Relaxed point defects in MgSnF4 (C2)

Each is one defect in a periodic cell, named by the atoms that it adds and removes. Nearby atoms may have rearranged, and its site needn't be the most stable one. Unless it was free, the lattice is the bulk crystal's, which may come from another functional.

One interstitial Cu atom (CuF40Mg10Sn10, charge -1), loosely relaxed in r2SCAN+rVV10:
61
Lattice="-8.1544 -2.7149 4.5852 3.3334 -2.7149 9.2746 -6.5474 8.1447 -0.0347" pbc="T T T"
F -1.183 1.294 0.848
F -7.541 6.844 0.984
F -5.217 2.867 1.453
Mg -7.287 5.339 2.319
F -9.308 5.594 2.34
F -5.297 5.552 2.324
F -2.918 3.015 2.435
F -3.018 0.035 3.075
Sn -4.912 1.891 3.371
F -7.147 1.357 3.563
F -0.783 1.357 3.569
F -7.08 3.988 3.684
F -7.17 6.749 3.709
Mg -8.24 2.692 4.535
Mg -1.702 -0.001 4.598
F -9.351 1.323 5.405
F -2.768 1.337 5.495
F -9.275 3.99 5.493
F -2.672 -1.381 5.585
F -2.725 4.167 5.639
Sn -4.918 -0.98 5.808
Sn -11.614 2.058 5.837
Sn -5.037 4.352 5.845
F -6.773 -2.453 5.905
F -0.34 0.117 6.056
F -6.998 2.492 6.108
F -6.973 5.65 6.699
Mg -9.124 -0.037 6.771
F -7.07 0.023 6.885
Mg -2.417 2.588 6.918
Mg -8.94 5.261 6.885
F -4.332 -2.591 7.022
F -4.343 2.676 7.336
F -4.582 0.03 7.737
F -11.061 2.867 7.745
F -4.575 5.451 7.654
Cu -6.947 -1.929 7.903
Sn 0.017 -0.736 7.948
Sn -6.491 1.857 8.042
F -1.939 1.225 8.227
F -8.774 1.335 8.197
F -8.536 3.96 8.248
F -2.133 -1.38 8.275
Sn -12.892 4.093 8.851
Mg -3.169 0.079 9.172
Mg -9.698 2.72 9.21
F -4.191 -3.933 9.956
F -4.179 1.416 10.112
F -4.246 -1.242 10.164
Sn -6.389 -0.75 10.151
Sn 0.143 -3.547 10.422
F -8.377 2.821 10.688
F -2.04 -2.465 11.311
F -8.613 0.211 11.256
F -6.022 -2.492 11.428
Mg -4.008 -2.763 11.471
F -6.246 0.125 12.32
Sn -7.986 1.783 12.546
F -3.797 -4.123 12.755
F -10.275 1.307 12.888
Mg -4.813 -5.396 13.769

One interstitial Cu atom (CuF40Mg10Sn10, charge -3), loosely relaxed in r2SCAN+rVV10:
61
Lattice="-8.1544 -2.7149 4.5852 3.3334 -2.7149 9.2746 -6.5474 8.1447 -0.0347" pbc="T T T"
Mg -0.075 0.023 0.032
F -1.063 1.317 1.035
F -5.492 5.281 2.053
Mg -7.466 5.449 2.141
F -2.758 2.856 2.388
F -9.442 5.674 2.404
Cu -5.3 3.528 3.146
F -2.997 0.073 3.202
F -0.582 -1.299 3.603
F -7.221 1.43 3.626
F -7.348 4.156 3.58
F -7.164 -1.302 3.77
Sn -4.848 1.566 4.521
Mg -1.616 0.018 4.612
Mg -8.288 2.767 4.556
F -2.656 1.524 5.329
Sn -4.915 4.825 5.345
F -9.234 1.351 5.516
F -9.249 4.121 5.528
F -2.718 4.214 5.511
F -2.762 -1.239 5.66
Sn -11.515 1.756 5.745
Sn -5.144 -1.139 5.825
F -0.242 0.148 6.027
F -6.898 2.637 6.006
F -6.926 -2.918 6.252
F -0.475 -2.365 6.702
F -6.972 0.13 6.793
F -4.444 2.518 6.832
Mg -8.97 -0.055 6.922
Mg -2.466 2.723 6.877
Mg -8.946 5.378 6.942
F -4.367 -2.773 7.321
F -10.92 2.707 7.585
F -4.649 -0.077 7.735
F 1.851 -2.338 7.907
Sn 0.303 -0.786 7.935
Sn -6.373 1.951 8.005
F -2.191 1.306 8.109
F -8.657 1.389 8.241
F -2.348 4.108 8.235
Sn -6.342 -3.519 8.327
F -2.165 -1.395 8.339
F -8.694 -1.312 8.347
F -8.5 4.024 8.257
Mg -9.693 2.786 9.148
Mg -3.191 0.043 9.151
Sn -6.501 -0.98 9.766
F -4.286 1.39 10.029
F -4.176 -3.984 10.091
F -4.421 4.098 10.089
F -4.254 -1.284 10.177
F -1.797 0.102 10.525
Sn -0.278 -3.35 10.563
F -8.367 2.873 10.655
F -8.694 0.287 11.252
F -6.033 -2.507 11.521
Mg -4.03 -2.733 11.58
F -2.06 -2.654 11.553
F -6.371 0.195 12.448
Sn -7.903 1.732 12.563

One interstitial Cu atom (CuF40Mg10Sn10, charge -2, atomic moments summing to 0.6 μB), loosely relaxed in r2SCAN+rVV10:
61
Lattice="-8.1544 -2.7149 4.5852 3.3334 -2.7149 9.2746 -6.5474 8.1447 -0.0347" pbc="T T T"
F -1.081 1.356 0.805
F -7.557 6.864 0.946
F -5.167 2.864 1.448
Mg -7.315 5.36 2.311
F -9.323 5.613 2.282
F -5.335 5.552 2.316
F -2.873 2.974 2.439
F -3.115 0.066 3.1
Sn -4.768 1.736 3.338
F -7.162 1.36 3.594
F -0.809 1.368 3.569
F -0.655 -1.365 3.711
F -7.103 4.049 3.725
Mg -1.744 0.009 4.576
Mg -8.203 2.704 4.58
F -9.348 1.363 5.429
F -2.755 1.361 5.512
F -9.234 4.014 5.528
F -2.684 -1.375 5.576
F -2.739 4.155 5.65
Sn -4.956 -0.958 5.816
Sn -5.084 4.296 5.85
F -6.739 -2.555 5.867
Sn -11.663 2.022 5.865
F -0.366 0.038 6.04
F -6.97 2.499 6.228
F -6.97 5.603 6.733
F -7.063 -0.099 6.807
Mg -9.058 -0.008 6.768
Mg -2.397 2.603 6.941
Mg -8.959 5.308 6.899
F -4.353 -2.601 7.004
F -4.333 2.663 7.361
F -4.454 -0.023 7.697
F -4.593 5.423 7.674
Cu -6.935 -1.933 7.822
F -11.113 2.812 7.779
Sn 0.101 -0.749 7.953
F -8.732 1.373 8.216
F -2.107 -1.367 8.278
F -1.92 1.248 8.253
Sn -6.409 1.977 8.253
F -8.657 4.042 8.304
Sn -12.962 4.115 8.899
Mg -3.134 0.064 9.182
Mg -9.74 2.722 9.222
F -4.262 -3.943 9.978
Sn -6.443 -0.717 10.05
F -4.141 1.437 10.093
Sn -6.442 4.527 10.119
F -4.286 -1.218 10.163
F -8.387 2.818 10.667
F -2.111 -2.467 11.251
F -8.602 0.231 11.26
Mg -4.056 -2.736 11.485
F -6.049 -2.58 11.454
F -6.238 0.215 12.372
Sn -7.905 1.804 12.537
F -3.78 -4.129 12.729
F -10.271 1.303 12.893
Mg -11.333 2.75 13.717

One interstitial Cu atom (CuF40Mg10Sn10, atomic moments summing to 0.7 μB), relaxed in r2SCAN+rVV10:
61
Lattice="-8.1544 -2.7149 4.5852 3.3334 -2.7149 9.2746 -6.5474 8.1447 -0.0347" pbc="T T T"
F -1.184 1.278 0.858
F -7.532 6.823 0.977
F -5.24 2.879 1.432
Mg -7.323 5.305 2.301
F -9.335 5.616 2.339
F -5.314 5.564 2.261
F -2.919 3.002 2.39
F -2.989 0.061 3.074
Sn -4.948 1.923 3.344
F -7.135 1.311 3.605
F -0.738 1.359 3.598
F -7.028 3.951 3.651
F -7.141 6.725 3.703
Mg -8.2 2.697 4.544
Mg -1.681 -0.014 4.598
F -9.318 1.343 5.432
F -2.765 1.3 5.51
F -9.276 3.988 5.465
F -2.654 -1.399 5.58
F -2.715 4.129 5.624
Sn -4.868 -0.95 5.793
Sn -11.58 2.017 5.768
Sn -4.98 4.397 5.889
F -6.751 -2.426 5.96
F -0.326 0.121 6.073
F -6.902 2.641 6.114
F -6.952 5.63 6.73
Mg -9.131 -0.058 6.773
F -7.086 0.088 6.838
Mg -2.4 2.566 6.903
Mg -8.945 5.244 6.875
F -4.345 -2.57 7.046
F -4.381 2.764 7.219
F -4.607 0.05 7.722
F -11.101 2.859 7.719
F -4.531 5.446 7.667
Cu -6.916 -1.814 7.954
Sn -0.036 -0.743 7.974
Sn -6.561 1.848 8.045
F -1.988 1.226 8.24
F -8.791 1.333 8.194
F -8.56 3.941 8.236
F -2.16 -1.384 8.262
Sn -12.898 4.078 8.645
Mg -3.215 0.058 9.175
Mg -9.73 2.723 9.197
F -4.267 -3.992 9.981
F -4.285 1.362 10.111
F -4.259 -1.274 10.203
Sn -6.39 -0.771 10.328
Sn 0.176 -3.505 10.43
F -8.436 2.827 10.687
F -2.033 -2.456 11.325
F -8.57 0.214 11.304
Mg -3.998 -2.818 11.491
F -6.017 -2.52 11.507
F -6.151 0.078 12.264
Sn -8.104 1.9 12.558
F -3.711 -4.188 12.766
F -10.279 1.3 12.882
Mg -4.789 -5.395 13.815

One interstitial Cu atom (CuF40Mg10Sn10, charge +2, atomic moments summing to 1 μB), loosely relaxed in r2SCAN+rVV10:
61
Lattice="-8.1544 -2.7149 4.5852 3.3334 -2.7149 9.2746 -6.5474 8.1447 -0.0347" pbc="T T T"
Cu -2.918 1.412 1.049
F -5.241 2.718 1.419
Mg -7.389 5.346 2.233
F -5.372 5.665 2.163
F -2.69 2.987 2.33
F -9.464 5.7 2.427
F -2.854 0.277 2.819
Sn -5.179 2.171 3.428
F -6.893 3.858 3.524
F -7.156 6.769 3.603
F -7.142 1.255 3.671
Mg -1.657 0.05 4.48
Mg -8.125 2.776 4.603
F -2.641 -1.385 5.494
F -9.04 -1.242 5.513
F -2.846 1.204 5.504
F -9.106 1.402 5.579
F -9.381 3.918 5.612
F -2.585 4.024 5.58
Sn -4.711 -0.616 5.797
Sn -11.148 2.189 5.775
Sn -4.626 4.884 5.819
F -6.858 -2.661 6.029
F -0.406 0.184 6.123
F -6.828 2.91 6.095
F -0.479 -2.378 6.834
F -6.786 0.347 6.867
Mg -2.392 2.483 6.891
Mg -9.017 5.306 6.899
F -4.43 -2.369 7.03
Mg -8.739 0.005 6.981
F -4.4 2.93 6.994
F -4.416 0.315 7.701
F -11.006 2.896 7.708
F -4.531 5.574 7.763
Sn -6.634 -3.41 7.955
Sn -0.268 -0.634 7.955
Sn -6.312 2.112 7.961
F -2.273 -1.348 8.243
F -1.84 1.086 8.225
F -8.565 -1.426 8.251
F -8.586 1.472 8.276
F -2.286 3.898 8.345
F -8.64 4.162 8.448
Mg -9.747 2.738 9.196
Mg -3.263 0.013 9.275
Mg -3.289 5.383 9.269
F -4.39 1.299 10.156
F -11.043 3.856 10.215
F -4.44 4.095 10.176
F -4.287 -1.401 10.267
Sn -6.853 4.415 10.399
Sn -6.438 -0.681 10.526
F -8.438 2.919 10.705
F -2.044 -2.665 11.429
F -8.59 0.285 11.445
Mg -4.098 -2.931 11.595
F -6.166 -2.499 11.724
F -6.094 0.133 12.417
Sn -8.417 2.018 12.745
F -3.603 -4.392 12.826
